Relaxed structures: I-4 BPO4(100) on P3121 BiPO4(10-10)

3 cells of BPO4(100) on 2 of BiPO4(10-10), with [001] along [1-210]; the film is strained by +4.6% and −0.3% in the plane and −2.1% along its normal. The learned potential PET-MAD placed the film on the substrate, for up to three pairs of terminations. DFT then relaxed up to 6 Å on each side of the interface, with the rest of the substrate held and the rest of the film rigid, and the same atoms of each slab alone.

The interface (27 B, 18 Bi, 180 O and 45 P atoms), relaxed in r2SCAN+rVV10:
270
Lattice="0 6.9527 0 -12.8877 0 0 0 0 51.2" pbc="T T F"
O -9.736 1.687 6.712
O -3.292 1.687 6.712
O -7.734 0.032 7
O -1.29 0.032 7
P -8.601 1.02 7.693
P -2.158 1.02 7.693
Bi -11.418 1.081 7.886
Bi -4.974 1.081 7.886
O -7.662 2.151 8.252
O -1.218 2.151 8.252
O -9.681 4.658 8.75
O -3.237 4.658 8.75
O -9.541 0.531 8.874
O -3.097 0.531 8.874
O -11.636 2.928 8.979
O -5.192 2.928 8.979
Bi -7.643 3.725 9.719
Bi -1.199 3.725 9.719
P -10.609 3.914 9.721
P -4.165 3.914 9.721
O -9.613 3.066 10.596
O -3.17 3.066 10.596
O -11.534 4.788 10.588
O -5.09 4.788 10.588
O -7.265 1.937 11.082
O -0.821 1.937 11.082
O -7.555 4.829 11.937
O -1.111 4.829 11.937
O -12.072 0.257 12.017
O -5.628 0.257 12.017
P -6.444 1.528 12.325
P 0 1.528 12.325
Bi -9.666 1.666 12.565
Bi -3.222 1.666 12.565
O -11.86 2.611 12.699
O -5.416 2.611 12.699
O -9.619 6.088 12.68
O -3.176 6.088 12.68
Bi -11.814 5.143 12.814
Bi -5.37 5.143 12.814
P -8.592 5.004 13.055
P -2.148 5.004 13.055
O -9.434 3.75 13.332
O -2.99 3.75 13.332
O -7.471 1.31 13.451
O -1.028 1.31 13.451
O -7.75 5.39 14.279
O -1.306 5.39 14.279
O -9.898 1.289 14.754
O -3.454 1.289 14.754
O -11.767 6.508 14.949
O -5.323 6.508 14.949
Bi -7.518 0.144 15.7
Bi -1.074 0.144 15.7
P -10.74 0.421 15.7
P -4.296 0.421 15.7
O -9.712 6.508 16.451
O -3.268 6.508 16.451
O -11.582 1.289 16.647
O -5.138 1.289 16.647
O -7.286 5.39 17.121
O -0.842 5.39 17.121
O -7.564 1.31 17.95
O -1.12 1.31 17.95
O -12.046 3.75 18.068
O -5.602 3.75 18.068
P -6.444 5.004 18.346
P 0 5.004 18.346
Bi -9.666 5.143 18.586
Bi -3.222 5.143 18.586
O -9.619 2.611 18.701
O -3.176 2.611 18.701
O -11.86 6.088 18.721
O -5.416 6.088 18.721
Bi -11.814 1.666 18.836
Bi -5.37 1.666 18.836
P -8.602 1.52 19.058
P -2.145 1.537 19.087
O -9.442 0.273 19.352
O -2.972 0.275 19.384
O -7.471 4.765 19.474
O -1.035 4.784 19.469
O -7.722 1.902 20.271
O -1.327 1.956 20.334
O -3.445 4.765 20.71
O -9.89 4.751 20.751
O -11.842 3.105 20.939
O -5.307 2.986 21.016
Bi -1.112 3.655 21.739
P -10.71 3.844 21.681
P -4.302 3.93 21.683
Bi -7.6 3.332 21.843
O -9.729 2.866 22.334
O -5.239 4.963 22.422
O -3.301 3.216 22.578
O -11.483 4.716 22.709
O -7.054 1.464 22.885
O -0.579 2.325 23.322
O -9.122 6.933 23.325
O -0.381 6.776 23.536
P -7.855 0.573 23.862
Bi -4.802 6.374 23.916
P -0.711 1.119 24.231
O -6.845 6.394 24.304
Bi -11.11 5.994 24.361
O -2.176 1.05 24.857
O -9.264 4.65 24.942
O -4.431 4.592 24.97
O -8.178 1.422 25.121
O -12.797 4.721 25.323
O -12.508 1.262 25.362
O -6.328 2.959 25.459
O -10.699 2.85 25.687
O -1.83 3.176 25.717
B -2.58 1.98 25.96
O -4.035 2.358 26.037
P -5.003 3.575 25.957
B -7.415 2.155 26.102
P -9.573 3.802 26.153
B -11.733 2.078 26.338
P -0.664 3.946 26.352
O -8.359 3.057 26.766
O -6.758 1.215 27.055
O -12.637 2.934 27.103
O -10.99 1.134 27.198
O -2.272 1.242 27.211
O -5.319 4.356 27.245
O -10.121 4.714 27.294
O -1.42 4.812 27.38
O -3.963 6.38 27.644
O -8.426 6.396 27.66
O -12.657 6.413 27.776
P -7.251 0.289 28.183
B -4.966 5.44 28.2
P -2.906 0.361 28.29
B -9.433 5.53 28.299
P -11.54 0.311 28.366
B -0.805 5.609 28.4
O -6.132 6.276 28.605
O -10.425 6.399 28.964
O -1.823 6.481 28.999
O -8.786 4.671 29.299
O -12.14 1.222 29.434
O -7.743 1.16 29.357
O -3.561 1.248 29.365
O -4.437 4.729 29.363
O -0.171 4.726 29.382
O -10.478 2.909 29.824
O -6.167 2.926 29.813
O -1.878 2.915 29.823
B -11.517 2.072 30.438
B -7.2 2.054 30.404
B -2.926 2.069 30.42
P -9.371 3.795 30.417
P -5.064 3.806 30.421
P -0.777 3.795 30.432
O -12.551 2.926 31.025
O -8.255 2.926 31.025
O -3.959 2.926 31.025
O -10.91 1.202 31.448
O -6.614 1.202 31.448
O -2.318 1.202 31.448
O -9.986 4.68 31.514
O -5.691 4.68 31.514
O -1.395 4.68 31.514
O -12.639 6.401 31.938
O -8.344 6.401 31.938
O -4.048 6.401 31.938
P -11.522 0.314 32.536
P -7.226 0.314 32.536
P -2.93 0.314 32.536
B -9.374 5.54 32.535
B -5.078 5.54 32.535
B -0.782 5.54 32.535
O -10.403 6.402 33.134
O -6.107 6.402 33.134
O -1.812 6.402 33.134
O -12.134 1.204 33.623
O -7.838 1.204 33.623
O -3.543 1.204 33.623
O -8.762 4.679 33.556
O -4.466 4.679 33.556
O -0.17 4.679 33.556
O -10.492 2.925 34.047
O -6.196 2.925 34.047
O -1.9 2.925 34.047
B -11.522 2.063 34.644
B -7.226 2.063 34.644
B -2.93 2.063 34.644
P -9.374 3.791 34.645
P -5.078 3.791 34.645
P -0.782 3.791 34.645
O -12.551 2.926 35.242
O -8.255 2.926 35.242
O -3.959 2.926 35.242
O -10.91 1.202 35.665
O -6.614 1.202 35.665
O -2.318 1.202 35.665
O -9.986 4.68 35.732
O -5.691 4.68 35.732
O -1.395 4.68 35.732
O -12.639 6.401 36.156
O -8.344 6.401 36.156
O -4.048 6.401 36.156
P -11.522 0.314 36.754
P -7.226 0.314 36.754
P -2.93 0.314 36.754
B -9.374 5.54 36.753
B -5.078 5.54 36.753
B -0.782 5.54 36.753
O -10.403 6.402 37.351
O -6.107 6.402 37.351
O -1.812 6.402 37.351
O -12.134 1.204 37.841
O -7.838 1.204 37.841
O -3.543 1.204 37.841
O -8.762 4.679 37.774
O -4.466 4.679 37.774
O -0.17 4.679 37.774
O -10.492 2.925 38.265
O -6.196 2.925 38.265
O -1.9 2.925 38.265
B -11.531 2.069 38.862
B -7.235 2.069 38.862
B -2.939 2.069 38.862
P -9.381 3.799 38.87
P -5.085 3.799 38.87
P -0.789 3.799 38.87
O -12.571 2.912 39.468
O -8.275 2.912 39.468
O -3.98 2.912 39.468
O -10.927 1.22 39.899
O -6.631 1.22 39.899
O -2.335 1.22 39.899
O -9.979 4.685 39.965
O -5.684 4.685 39.965
O -1.388 4.685 39.965
O -12.631 6.402 40.407
O -8.335 6.402 40.407
O -4.039 6.402 40.407
P -11.502 0.302 40.983
P -7.206 0.302 40.983
P -2.91 0.302 40.983
B -9.368 5.528 41.017
B -5.072 5.528 41.017
B -0.776 5.528 41.017
O -10.402 6.396 41.585
O -6.106 6.396 41.585
O -1.81 6.396 41.585
O -8.793 4.691 42.025
O -4.497 4.691 42.025
O -0.202 4.691 42.025
O -12.074 1.181 42.135
O -7.778 1.181 42.135
O -3.482 1.181 42.135
O -10.374 2.799 42.48
O -6.078 2.799 42.48
O -1.782 2.799 42.48
B -11.626 2.351 42.744
B -7.33 2.351 42.744
B -3.034 2.351 42.744
P -9.421 3.89 43.215
P -5.125 3.89 43.215
P -0.829 3.89 43.215
O -12.493 2.966 43.6
O -8.197 2.966 43.6
O -3.901 2.966 43.6
O -10.054 4.618 44.292
O -5.758 4.618 44.292
O -1.462 4.618 44.292

The strained slab of I-4 BPO4(100) alone (27 B, 108 O and 27 P atoms), relaxed in r2SCAN+rVV10:
162
Lattice="0 6.9527 0 -12.8877 0 0 0 0 33.6" pbc="T T F"
O -12.119 4.727 7.166
O -7.824 4.727 7.165
O -3.528 4.727 7.165
O -9.697 3.103 7.854
O -5.401 3.103 7.854
O -1.105 3.103 7.854
P -12.762 4.009 8.241
P -8.466 4.01 8.241
P -4.17 4.01 8.241
B -10.56 2.477 8.7
B -6.265 2.477 8.7
B -1.969 2.477 8.7
O -11.816 2.912 8.982
O -7.52 2.912 8.982
O -3.224 2.912 8.982
O -10.097 1.313 9.318
O -5.801 1.313 9.317
O -1.505 1.313 9.317
O -9.089 4.822 9.427
O -4.793 4.822 9.427
O -0.497 4.822 9.427
O -11.772 6.529 9.861
O -7.476 6.529 9.861
O -3.18 6.529 9.861
B -12.805 5.658 10.43
B -8.509 5.658 10.43
B -4.214 5.658 10.43
P -10.672 0.433 10.466
P -6.377 0.433 10.466
P -2.081 0.433 10.466
O -9.545 6.533 11.047
O -5.25 6.533 11.047
O -0.954 6.533 11.047
O -11.252 1.351 11.549
O -6.956 1.351 11.549
O -2.66 1.351 11.549
O -12.192 4.817 11.484
O -7.896 4.817 11.484
O -3.601 4.817 11.484
O -9.605 3.043 11.978
O -5.309 3.043 11.977
O -1.013 3.043 11.977
B -10.645 2.199 12.585
B -6.349 2.199 12.585
B -2.053 2.199 12.585
P -12.794 3.929 12.575
P -8.498 3.929 12.575
P -4.203 3.929 12.575
O -11.684 3.055 13.181
O -7.388 3.055 13.181
O -3.092 3.055 13.181
O -10.042 1.331 13.604
O -5.746 1.331 13.604
O -1.45 1.331 13.604
O -9.119 4.809 13.671
O -4.823 4.809 13.671
O -0.527 4.809 13.671
O -11.772 6.53 14.095
O -7.476 6.53 14.095
O -3.18 6.53 14.095
P -10.655 0.443 14.692
P -6.359 0.443 14.692
P -2.063 0.443 14.692
B -12.802 5.669 14.692
B -8.506 5.669 14.692
B -4.21 5.669 14.692
O -9.536 6.531 15.29
O -5.24 6.531 15.29
O -0.944 6.531 15.29
O -12.19 4.808 15.713
O -7.894 4.808 15.713
O -3.598 4.808 15.713
O -11.267 1.333 15.78
O -6.971 1.333 15.78
O -2.675 1.333 15.78
O -9.624 3.054 16.204
O -5.328 3.054 16.204
O -1.032 3.054 16.204
B -10.654 2.192 16.801
B -6.358 2.192 16.801
B -2.062 2.192 16.801
P -12.803 3.92 16.801
P -8.507 3.92 16.801
P -4.211 3.92 16.801
O -11.684 3.055 17.399
O -7.388 3.055 17.399
O -3.092 3.055 17.399
O -10.042 1.331 17.822
O -5.746 1.331 17.822
O -1.45 1.331 17.822
O -9.119 4.809 17.889
O -4.823 4.809 17.889
O -0.527 4.809 17.889
O -11.772 6.53 18.312
O -7.476 6.53 18.312
O -3.18 6.53 18.312
P -10.655 0.443 18.91
P -6.359 0.443 18.91
P -2.063 0.443 18.91
B -12.802 5.669 18.91
B -8.506 5.669 18.91
B -4.21 5.669 18.91
O -9.536 6.531 19.508
O -5.24 6.531 19.508
O -0.944 6.531 19.508
O -12.19 4.808 19.931
O -7.894 4.808 19.931
O -3.598 4.808 19.931
O -11.267 1.333 19.998
O -6.971 1.333 19.998
O -2.675 1.333 19.998
O -9.624 3.054 20.421
O -5.328 3.054 20.421
O -1.032 3.054 20.421
B -10.664 2.198 21.019
B -6.368 2.198 21.019
B -2.072 2.198 21.019
P -12.809 3.928 21.027
P -8.513 3.928 21.027
P -4.217 3.928 21.027
O -11.704 3.041 21.625
O -7.408 3.041 21.625
O -3.112 3.041 21.625
O -10.059 1.349 22.056
O -5.763 1.349 22.056
O -1.467 1.349 22.056
O -9.112 4.814 22.122
O -4.816 4.814 22.122
O -0.52 4.814 22.122
O -11.763 6.531 22.563
O -7.467 6.531 22.563
O -3.171 6.531 22.563
P -10.634 0.431 23.14
P -6.338 0.431 23.14
P -2.042 0.431 23.14
B -12.797 5.657 23.174
B -8.501 5.657 23.174
B -4.205 5.657 23.174
O -9.535 6.525 23.741
O -5.239 6.525 23.741
O -0.943 6.525 23.741
O -12.222 4.82 24.182
O -7.926 4.82 24.182
O -3.63 4.82 24.182
O -11.207 1.31 24.291
O -6.911 1.31 24.291
O -2.615 1.31 24.291
O -9.507 2.928 24.636
O -5.211 2.928 24.636
O -0.915 2.928 24.636
B -10.758 2.48 24.901
B -6.462 2.48 24.901
B -2.167 2.48 24.901
P -12.849 4.019 25.371
P -8.553 4.019 25.371
P -4.258 4.019 25.371
O -11.625 3.095 25.756
O -7.329 3.095 25.756
O -3.034 3.095 25.756
O -9.186 4.747 26.448
O -4.891 4.747 26.448
O -0.595 4.747 26.448
